Relaxed structures from a DFT study of these cases:
- the reaction Hf(CH3)* + F* + CH4(g) → Hf(CH3)2* + HF(g) at a top Hf atom (originally bonded to 6 F) on amorphous HfOF2
- the reaction Hf(CH3)2* + 2 F* → Hf vacancy + HfF2(CH3)2(g) at a top Hf atom (originally bonded to 6 F) on amorphous HfOF2
- the reaction Hf* + 4 F* → Hf vacancy + HfF4(g) at a top Hf atom (originally bonded to 6 F) on amorphous HfOF2
- the reaction Hf* + 4 F* + 2 CH4(g) → Hf vacancy + HfF2(CH3)2(g) + 2 HF(g) at a top Hf atom (originally bonded to 6 F) on amorphous HfOF2
- the reaction Hf(CH3)* + F* + Al(CH3)3(g) → Hf(CH3)2* + AlF(CH3)2(g) at a top Hf atom (originally bonded to 6 F) on amorphous HfOF2
- the reaction Hf* + 4 F* + 2 Al(CH3)3(g) → Hf vacancy + HfF2(CH3)2(g) + 2 AlF(CH3)2(g) at a top Hf atom (originally bonded to 6 F) on amorphous HfOF2
- a top Hf atom (originally bonded to 6 F) carrying 1 CH3 (the surface has 1 F fewer) on amorphous HfOF2
- a top Hf atom (originally bonded to 6 F) carrying 2 CH3 (the surface has 2 F fewer) on amorphous HfOF2

They can include metastable forms and reference structures, such as a clean host or a free molecule. Learned potentials proposed many of the starting structures, and made any amorphous part.

A slab (C2F50H6Hf26O26), relaxed in r2SCAN+rVV10 with the first 36 atoms held:
110
Lattice="11.8 0 0 0 11.8 0 0 0 32.5" pbc="T T F"
F 8.302 3.018 6
F 3.425 2.494 6.614
F 1.346 1.052 7.099
F 0.21 4.776 7.08
F 6.943 0.965 7.198
F 10.165 1.207 7.404
F 5.303 10.45 7.397
O 11.278 10.572 7.471
O 2.032 9.123 7.688
Hf 8.49 2.426 7.787
F 11.496 7.227 7.981
Hf 2.991 1.745 8.289
F 5.58 5.36 8.307
F 3.144 11.524 8.331
F 10.253 3.521 8.374
Hf 11.736 0.439 8.486
Hf 0.27 9.194 8.462
Hf 3.799 9.376 8.499
O 4.122 7.472 8.623
O 7.626 3.801 8.783
Hf 11.379 5.32 8.775
F 4.939 1.356 8.904
F 7.758 10.149 8.856
Hf 6.371 11.631 8.862
F 3.465 3.66 9.016
F 1.748 5.72 8.99
F 9.46 5.774 9.131
O 8.056 1.02 9.328
O 1.35 1.747 9.431
Hf 3.831 5.732 9.371
F 10.28 8.85 9.618
Hf 7.201 5.455 9.745
O 7.505 7.398 9.68
O 0.691 10.729 9.743
O 5.174 10.18 9.813
O 10.751 1.074 10.111
F 0.129 4.128 10.292
F 2.738 9.272 10.288
F 11.536 6.675 10.534
Hf 8.415 8.898 10.514
O 5.406 5.465 10.741
F 6.26 0.182 10.895
F 9.167 10.889 10.943
Hf 8.937 1.128 11.112
F 3.432 11.654 11.101
Hf 0.354 2.26 11.228
F 3.149 6.332 11.181
F 9.799 2.93 11.314
F 7.265 2.498 11.569
F 8.023 5.06 11.553
Hf 1.593 10.587 11.609
F 4.79 8.192 11.69
O 2.187 2.929 11.76
O 7.039 9.578 11.813
Hf 5.088 10.354 11.868
O 0.476 9.039 12.123
F 4.811 2.585 12.234
O 9.236 8.099 12.175
O 0.825 0.516 12.276
Hf 11.198 7.401 12.423
Hf 4.912 6.28 12.579
F 7.824 0.576 12.795
F 10.244 0.791 12.767
O 3.182 10.073 12.891
O 10.083 5.579 12.981
O 11.652 2.972 13.088
O 6.794 6.889 13.08
F 5.325 0.25 13.166
O 0.722 6.075 13.3
Hf 6.462 1.992 13.399
Hf 3.124 3.054 13.382
F 6.141 4.579 13.392
O 3.557 4.992 13.421
Hf 8.21 5.411 13.601
Hf 7.518 8.769 13.668
O 5.607 9.494 13.849
F 8.043 3.286 13.87
F 8.797 10.331 13.917
Hf 11.699 1.104 14.199
O 4.02 7.283 14.156
Hf 11.376 4.578 14.27
F 1.997 1.625 14.384
F 10.964 8.076 14.382
F 4.853 2.458 14.617
Hf 3.705 9.23 14.572
F 1.714 4.083 14.653
Hf 2.305 6.251 14.698
F 8.493 7.092 14.741
O 0.501 11.108 14.817
O 1.836 8.289 15.003
F 7.228 1.067 15.069
F 9.927 0.739 15.19
F 9.503 4.724 15.195
F 11.473 2.749 15.491
Hf 0.195 9.393 15.617
F 7.5 9.32 15.677
F 0.357 5.787 15.752
Hf 8.423 11.237 16.012
F 10.042 9.764 16.107
F 3.603 10.301 16.146
F 3.017 5.762 16.389
H 5.734 11.253 16.713
C 6.654 11.387 17.294
F 0.674 9.408 17.436
H 10.582 0.031 17.724
C 9.493 0.018 17.835
H 6.579 0.552 17.804
H 9.174 1.031 18.111
H 6.664 10.608 18.064
H 9.25 11.166 18.679

A slab (C2F50H6Hf26O26), relaxed in r2SCAN+rVV10 with the first 36 atoms held:
110
Lattice="11.8 0 0 0 11.8 0 0 0 32.5" pbc="T T F"
F 8.302 3.018 6
F 3.425 2.494 6.614
F 1.346 1.052 7.099
F 0.21 4.776 7.08
F 6.943 0.965 7.198
F 10.165 1.207 7.404
F 5.303 10.45 7.397
O 11.278 10.572 7.471
O 2.032 9.123 7.688
Hf 8.49 2.426 7.787
F 11.496 7.227 7.981
Hf 2.991 1.745 8.289
F 5.58 5.36 8.307
F 3.144 11.524 8.331
F 10.253 3.521 8.374
Hf 11.736 0.439 8.486
Hf 0.27 9.194 8.462
Hf 3.799 9.376 8.499
O 4.122 7.472 8.623
O 7.626 3.801 8.783
Hf 11.379 5.32 8.775
F 4.939 1.356 8.904
F 7.758 10.149 8.856
Hf 6.371 11.631 8.862
F 3.465 3.66 9.016
F 1.748 5.72 8.99
F 9.46 5.774 9.131
O 8.056 1.02 9.328
O 1.35 1.747 9.431
Hf 3.831 5.732 9.371
F 10.28 8.85 9.618
Hf 7.201 5.455 9.745
O 7.505 7.398 9.68
O 0.691 10.729 9.743
O 5.174 10.18 9.813
O 10.751 1.074 10.111
F 0.115 4.133 10.296
F 2.729 9.267 10.292
Hf 8.415 8.893 10.495
F 11.509 6.663 10.563
O 5.389 5.481 10.725
F 6.292 0.168 10.901
F 9.161 10.895 10.969
Hf 8.936 1.122 11.118
F 3.43 11.648 11.094
Hf 0.347 2.272 11.217
F 3.126 6.32 11.181
F 9.81 2.912 11.344
F 7.244 2.484 11.498
F 8 5.121 11.571
Hf 1.569 10.554 11.614
O 2.171 2.975 11.734
F 4.772 8.188 11.675
O 7.027 9.571 11.787
Hf 5.069 10.369 11.861
O 0.443 9.031 12.148
F 4.75 2.526 12.161
O 9.213 8.105 12.154
O 0.835 0.521 12.262
Hf 11.143 7.36 12.456
Hf 4.89 6.274 12.556
F 10.248 0.761 12.809
F 7.837 0.641 12.859
O 3.161 10.093 12.898
F 5.339 0.272 13.145
O 11.675 2.957 13.095
O 10.067 5.611 13.117
O 6.724 6.862 13.147
F 6.143 4.383 13.158
Hf 6.415 2.082 13.323
O 0.738 6.096 13.322
Hf 3.11 3.07 13.353
O 3.575 4.996 13.442
Hf 7.489 8.729 13.609
Hf 8.086 5.367 13.809
O 5.583 9.503 13.8
F 8.068 3.155 13.879
F 8.874 10.236 13.878
O 3.985 7.305 14.124
Hf 11.77 1.098 14.164
Hf 11.377 4.58 14.284
F 2.047 1.602 14.357
F 10.96 8.142 14.418
F 4.838 2.474 14.578
Hf 3.703 9.232 14.562
F 1.736 4.074 14.666
Hf 2.309 6.248 14.714
F 8.58 7.253 14.667
O 0.574 11.106 14.822
F 7.083 0.881 15.139
O 1.854 8.314 15.072
F 9.97 0.662 15.245
F 9.612 4.6 15.274
F 7.082 5.219 15.43
F 11.539 2.653 15.5
Hf 0.224 9.402 15.617
Hf 8.414 11.256 15.746
F 0.382 5.791 15.768
H 6.72 8.376 15.881
C 7.149 9.376 16.03
F 10.064 10.018 16.141
F 3.874 10.239 16.186
F 3.027 5.785 16.41
H 6.294 9.977 16.383
H 7.802 9.195 16.902
F 0.59 9.408 17.468
C 8.346 11.746 17.864
H 8.861 0.904 18.013
H 7.305 0.099 18.178
H 8.797 11.029 18.553

A slab (C2F50H6Hf26O26), relaxed in r2SCAN+rVV10 with the first 36 atoms held:
110
Lattice="11.8 0 0 0 11.8 0 0 0 32.5" pbc="T T F"
F 8.302 3.018 6
F 3.425 2.494 6.614
F 1.346 1.052 7.099
F 0.21 4.776 7.08
F 6.943 0.965 7.198
F 10.165 1.207 7.404
F 5.303 10.45 7.397
O 11.278 10.572 7.471
O 2.032 9.123 7.688
Hf 8.49 2.426 7.787
F 11.496 7.227 7.981
Hf 2.991 1.745 8.289
F 5.58 5.36 8.307
F 3.144 11.524 8.331
F 10.253 3.521 8.374
Hf 11.736 0.439 8.486
Hf 0.27 9.194 8.462
Hf 3.799 9.376 8.499
O 4.122 7.472 8.623
O 7.626 3.801 8.783
Hf 11.379 5.32 8.775
F 4.939 1.356 8.904
F 7.758 10.149 8.856
Hf 6.371 11.631 8.862
F 3.465 3.66 9.016
F 1.748 5.72 8.99
F 9.46 5.774 9.131
O 8.056 1.02 9.328
O 1.35 1.747 9.431
Hf 3.831 5.732 9.371
F 10.28 8.85 9.618
Hf 7.201 5.455 9.745
O 7.505 7.398 9.68
O 0.691 10.729 9.743
O 5.174 10.18 9.813
O 10.751 1.074 10.111
F 0.092 4.135 10.302
F 2.734 9.267 10.291
Hf 8.421 8.889 10.492
F 11.511 6.664 10.558
O 5.392 5.485 10.721
F 6.321 0.157 10.897
F 9.162 10.901 10.995
Hf 8.924 1.121 11.125
F 3.421 11.646 11.088
Hf 0.335 2.271 11.215
F 3.137 6.349 11.175
F 7.216 2.508 11.403
F 9.81 2.898 11.362
F 8.01 5.133 11.569
Hf 1.578 10.554 11.616
O 2.154 2.983 11.685
F 4.787 8.205 11.688
O 7.041 9.573 11.787
Hf 5.077 10.382 11.86
F 4.702 2.603 12.081
O 0.469 9.017 12.122
O 9.222 8.118 12.164
O 0.797 0.51 12.257
Hf 11.172 7.358 12.464
Hf 4.896 6.285 12.552
F 7.78 0.726 12.877
F 10.187 0.772 12.905
O 3.188 10.082 12.9
F 5.274 0.349 13.066
O 11.694 2.942 13.104
F 6.113 4.41 13.125
O 10.088 5.617 13.115
O 6.742 6.88 13.131
Hf 6.363 2.195 13.229
Hf 3.059 3.085 13.323
O 0.76 6.078 13.313
O 3.555 5.005 13.408
Hf 7.52 8.741 13.6
F 8.095 3.228 13.716
Hf 8.111 5.401 13.79
O 5.631 9.546 13.818
F 8.893 10.238 13.981
O 4.041 7.29 14.145
Hf 11.766 1.062 14.178
F 2.035 1.589 14.335
Hf 11.389 4.572 14.282
F 11.04 8.128 14.408
F 4.773 2.532 14.504
Hf 3.76 9.229 14.567
F 1.738 4.06 14.68
Hf 2.337 6.238 14.71
F 8.582 7.265 14.68
H 6.475 0.339 14.794
O 0.616 11.061 14.775
H 7.783 1.643 15.136
O 1.918 8.279 15.058
F 9.621 4.588 15.261
F 7.098 5.142 15.391
F 10.103 0.476 15.458
C 7.079 0.898 15.513
F 11.507 2.627 15.495
Hf 0.33 9.381 15.639
F 7.396 9.458 15.713
F 0.398 5.789 15.76
Hf 8.574 11.063 16.029
F 3.834 10.276 16.164
H 6.461 1.297 16.313
F 10.195 9.721 16.271
F 3.042 5.745 16.402
F 0.842 9.508 17.452
C 8.471 11.219 18.187
H 8.616 0.469 18.476
H 7.467 10.938 18.529
H 9.19 10.62 18.751

A slab (C2F50H6Hf26O26), relaxed in r2SCAN+rVV10 with the first 36 atoms held:
110
Lattice="11.8 0 0 0 11.8 0 0 0 32.5" pbc="T T F"
F 8.302 3.018 6
F 3.425 2.494 6.614
F 1.346 1.052 7.099
F 0.21 4.776 7.08
F 6.943 0.965 7.198
F 10.165 1.207 7.404
F 5.303 10.45 7.397
O 11.278 10.572 7.471
O 2.032 9.123 7.688
Hf 8.49 2.426 7.787
F 11.496 7.227 7.981
Hf 2.991 1.745 8.289
F 5.58 5.36 8.307
F 3.144 11.524 8.331
F 10.253 3.521 8.374
Hf 11.736 0.439 8.486
Hf 0.27 9.194 8.462
Hf 3.799 9.376 8.499
O 4.122 7.472 8.623
O 7.626 3.801 8.783
Hf 11.379 5.32 8.775
F 4.939 1.356 8.904
F 7.758 10.149 8.856
Hf 6.371 11.631 8.862
F 3.465 3.66 9.016
F 1.748 5.72 8.99
F 9.46 5.774 9.131
O 8.056 1.02 9.328
O 1.35 1.747 9.431
Hf 3.831 5.732 9.371
F 10.28 8.85 9.618
Hf 7.201 5.455 9.745
O 7.505 7.398 9.68
O 0.691 10.729 9.743
O 5.174 10.18 9.813
O 10.751 1.074 10.111
F 0.093 4.135 10.302
F 2.734 9.267 10.291
Hf 8.421 8.889 10.491
F 11.51 6.664 10.559
O 5.392 5.485 10.721
F 6.32 0.157 10.897
F 9.162 10.901 10.995
Hf 8.924 1.121 11.124
F 3.421 11.647 11.089
Hf 0.335 2.271 11.215
F 3.137 6.348 11.175
F 7.216 2.508 11.404
F 9.81 2.899 11.362
F 8.01 5.134 11.569
Hf 1.577 10.554 11.616
O 2.154 2.983 11.686
F 4.787 8.204 11.688
O 7.04 9.573 11.787
Hf 5.077 10.382 11.86
F 4.702 2.602 12.082
O 0.468 9.018 12.123
O 9.221 8.118 12.164
O 0.796 0.51 12.257
Hf 11.171 7.358 12.464
Hf 4.896 6.285 12.552
F 7.779 0.724 12.876
F 10.187 0.772 12.905
O 3.188 10.082 12.901
F 5.276 0.348 13.068
O 11.693 2.942 13.105
F 6.113 4.409 13.126
O 10.089 5.618 13.116
O 6.742 6.879 13.131
Hf 6.364 2.195 13.23
Hf 3.059 3.085 13.323
O 0.76 6.079 13.314
O 3.554 5.005 13.408
Hf 7.52 8.739 13.599
F 8.098 3.229 13.713
Hf 8.111 5.4 13.789
O 5.631 9.545 13.818
F 8.894 10.235 13.982
O 4.042 7.29 14.145
Hf 11.765 1.062 14.178
F 2.035 1.589 14.336
Hf 11.389 4.572 14.282
F 11.039 8.13 14.409
F 4.773 2.531 14.505
Hf 3.76 9.229 14.566
F 1.738 4.06 14.679
Hf 2.337 6.238 14.71
F 8.582 7.265 14.68
H 6.472 0.345 14.803
O 0.618 11.062 14.774
H 7.795 1.64 15.121
O 1.919 8.279 15.057
F 9.621 4.588 15.261
F 7.1 5.14 15.391
F 10.104 0.476 15.458
C 7.085 0.908 15.511
F 11.507 2.627 15.496
Hf 0.331 9.382 15.639
F 7.394 9.457 15.711
F 0.398 5.789 15.761
Hf 8.571 11.062 16.025
F 3.837 10.277 16.164
H 6.477 1.321 16.313
F 10.199 9.73 16.275
F 3.041 5.746 16.402
F 0.849 9.508 17.451
C 8.45 11.197 18.183
H 8.789 0.391 18.506
H 7.401 11.109 18.493
H 9.025 10.457 18.745

A slab (C2F50H6Hf26O26), relaxed in r2SCAN+rVV10 with the first 36 atoms held:
110
Lattice="11.8 0 0 0 11.8 0 0 0 32.5" pbc="T T F"
F 8.302 3.018 6
F 3.425 2.494 6.614
F 1.346 1.052 7.099
F 0.21 4.776 7.08
F 6.943 0.965 7.198
F 10.165 1.207 7.404
F 5.303 10.45 7.397
O 11.278 10.572 7.471
O 2.032 9.123 7.688
Hf 8.49 2.426 7.787
F 11.496 7.227 7.981
Hf 2.991 1.745 8.289
F 5.58 5.36 8.307
F 3.144 11.524 8.331
F 10.253 3.521 8.374
Hf 11.736 0.439 8.486
Hf 0.27 9.194 8.462
Hf 3.799 9.376 8.499
O 4.122 7.472 8.623
O 7.626 3.801 8.783
Hf 11.379 5.32 8.775
F 4.939 1.356 8.904
F 7.758 10.149 8.856
Hf 6.371 11.631 8.862
F 3.465 3.66 9.016
F 1.748 5.72 8.99
F 9.46 5.774 9.131
O 8.056 1.02 9.328
O 1.35 1.747 9.431
Hf 3.831 5.732 9.371
F 10.28 8.85 9.618
Hf 7.201 5.455 9.745
O 7.505 7.398 9.68
O 0.691 10.729 9.743
O 5.174 10.18 9.813
O 10.751 1.074 10.111
F 0.117 4.185 10.299
F 2.787 9.281 10.304
Hf 8.423 8.891 10.501
F 11.421 6.575 10.551
O 5.415 5.45 10.741
F 6.287 0.161 10.897
F 9.179 10.881 11.001
Hf 8.954 1.109 11.114
Hf 0.372 2.329 11.146
F 3.163 6.318 11.193
F 3.4 11.592 11.18
F 9.854 2.884 11.423
F 7.296 2.516 11.506
F 8.047 5.065 11.548
O 2.22 3.082 11.615
F 4.859 8.144 11.732
Hf 1.542 10.49 11.721
O 0.551 8.748 11.815
O 7.043 9.51 11.816
Hf 5.05 10.331 11.868
O 0.912 0.639 12.053
F 4.783 2.576 12.1
O 9.233 8.102 12.208
Hf 11.22 7.317 12.442
Hf 4.914 6.233 12.578
F 7.807 0.609 12.793
O 3.23 9.926 12.921
F 10.198 0.733 12.993
O 10.114 5.413 12.981
F 5.222 0.289 13.079
O 0.018 2.889 13.077
O 6.779 6.763 13.188
Hf 6.393 2.024 13.292
Hf 3.095 3.038 13.26
F 6.179 4.402 13.293
O 3.583 4.957 13.438
O 0.717 6.008 13.378
Hf 8.252 5.284 13.612
Hf 7.578 8.639 13.621
O 0.57 10.697 13.63
F 8.038 3.148 13.927
O 5.66 9.649 13.881
Hf 0.138 0.924 13.985
O 4.027 7.262 14.141
F 2.154 1.452 14.267
Hf 11.386 4.428 14.301
F 11.1 8.336 14.292
F 8.332 10.367 14.358
F 4.802 2.486 14.518
F 8.711 7.008 14.612
F 1.759 3.942 14.669
Hf 2.327 6.145 14.736
Hf 3.759 9.159 14.662
F 6.829 0.859 14.981
O 1.909 8.143 15.101
F 9.501 4.606 15.214
Hf 0.55 9.626 15.333
F 11.312 2.505 15.352
F 7.081 8.649 15.639
F 2.427 10.492 15.657
F 0.393 5.574 15.797
F 11.742 11.683 15.762
Hf 6.601 10.782 15.893
F 4.846 9.629 16.327
F 3.079 5.659 16.41
H 4.553 0.582 16.776
F 11.371 9.283 16.925
H 9.037 10.02 17.048
C 5.471 0.249 17.286
C 8.211 10.674 17.332
H 8.606 11.682 17.508
H 6.014 1.152 17.581
H 5.153 11.526 18.193
H 7.811 10.32 18.289

A slab (C2F50H6Hf26O26), relaxed in r2SCAN+rVV10 with the first 36 atoms held:
110
Lattice="11.8 0 0 0 11.8 0 0 0 32.5" pbc="T T F"
F 8.302 3.018 6
F 3.425 2.494 6.614
F 1.346 1.052 7.099
F 0.21 4.776 7.08
F 6.943 0.965 7.198
F 10.165 1.207 7.404
F 5.303 10.45 7.397
O 11.278 10.572 7.471
O 2.032 9.123 7.688
Hf 8.49 2.426 7.787
F 11.496 7.227 7.981
Hf 2.991 1.745 8.289
F 5.58 5.36 8.307
F 3.144 11.524 8.331
F 10.253 3.521 8.374
Hf 11.736 0.439 8.486
Hf 0.27 9.194 8.462
Hf 3.799 9.376 8.499
O 4.122 7.472 8.623
O 7.626 3.801 8.783
Hf 11.379 5.32 8.775
F 4.939 1.356 8.904
F 7.758 10.149 8.856
Hf 6.371 11.631 8.862
F 3.465 3.66 9.016
F 1.748 5.72 8.99
F 9.46 5.774 9.131
O 8.056 1.02 9.328
O 1.35 1.747 9.431
Hf 3.831 5.732 9.371
F 10.28 8.85 9.618
Hf 7.201 5.455 9.745
O 7.505 7.398 9.68
O 0.691 10.729 9.743
O 5.174 10.18 9.813
O 10.751 1.074 10.111
F 0.093 4.178 10.306
F 2.788 9.283 10.307
F 11.438 6.584 10.535
Hf 8.42 8.89 10.507
O 5.414 5.471 10.753
F 6.387 0.105 10.887
F 9.176 10.875 11.018
Hf 8.941 1.101 11.113
Hf 0.372 2.319 11.149
F 3.144 6.32 11.188
F 3.431 11.589 11.187
F 9.837 2.868 11.444
F 7.262 2.514 11.483
F 8.053 5.052 11.536
O 2.21 3.097 11.615
F 4.852 8.144 11.668
Hf 1.565 10.489 11.734
O 0.546 8.76 11.83
O 7.054 9.489 11.844
Hf 5.061 10.285 11.865
O 0.926 0.629 12.059
F 4.756 2.532 12.102
O 9.234 8.082 12.205
Hf 11.224 7.31 12.425
Hf 4.876 6.285 12.587
F 7.862 0.699 12.847
O 3.25 9.934 12.929
F 5.377 0.231 13.026
F 10.234 0.687 12.985
O 10.13 5.376 12.956
O 0.019 2.874 13.082
O 6.763 6.726 13.227
Hf 6.389 2.059 13.296
Hf 3.085 3.053 13.263
F 6.207 4.326 13.3
O 3.599 4.971 13.446
O 0.717 6.012 13.368
Hf 8.271 5.223 13.583
Hf 7.585 8.574 13.65
O 0.635 10.693 13.679
F 8.092 3.121 13.912
O 5.668 9.442 13.895
Hf 0.149 0.921 13.995
O 3.946 7.335 14.097
F 2.151 1.469 14.279
Hf 11.4 4.423 14.297
F 11.033 8.337 14.261
F 8.086 10.533 14.319
F 4.769 2.476 14.509
F 8.749 6.933 14.568
F 1.759 3.966 14.67
Hf 2.319 6.186 14.725
Hf 3.657 9.253 14.757
F 6.767 0.948 15.054
O 1.836 8.164 15.103
F 9.516 4.582 15.205
F 4.471 11.284 15.216
F 11.349 2.506 15.366
Hf 0.438 9.616 15.366
Hf 6.383 10.738 15.572
F 11.583 11.665 15.741
F 0.373 5.593 15.792
F 2.246 10.403 15.935
H 8.597 8.554 16.124
C 7.509 8.662 16.051
H 7.042 7.693 16.247
F 3.076 5.701 16.401
F 4.917 9.234 16.368
F 11.071 9.264 16.837
H 7.276 9.221 16.973
C 6.669 11.365 17.66
H 6.075 0.481 17.78
H 7.718 11.649 17.826
H 6.383 10.682 18.462
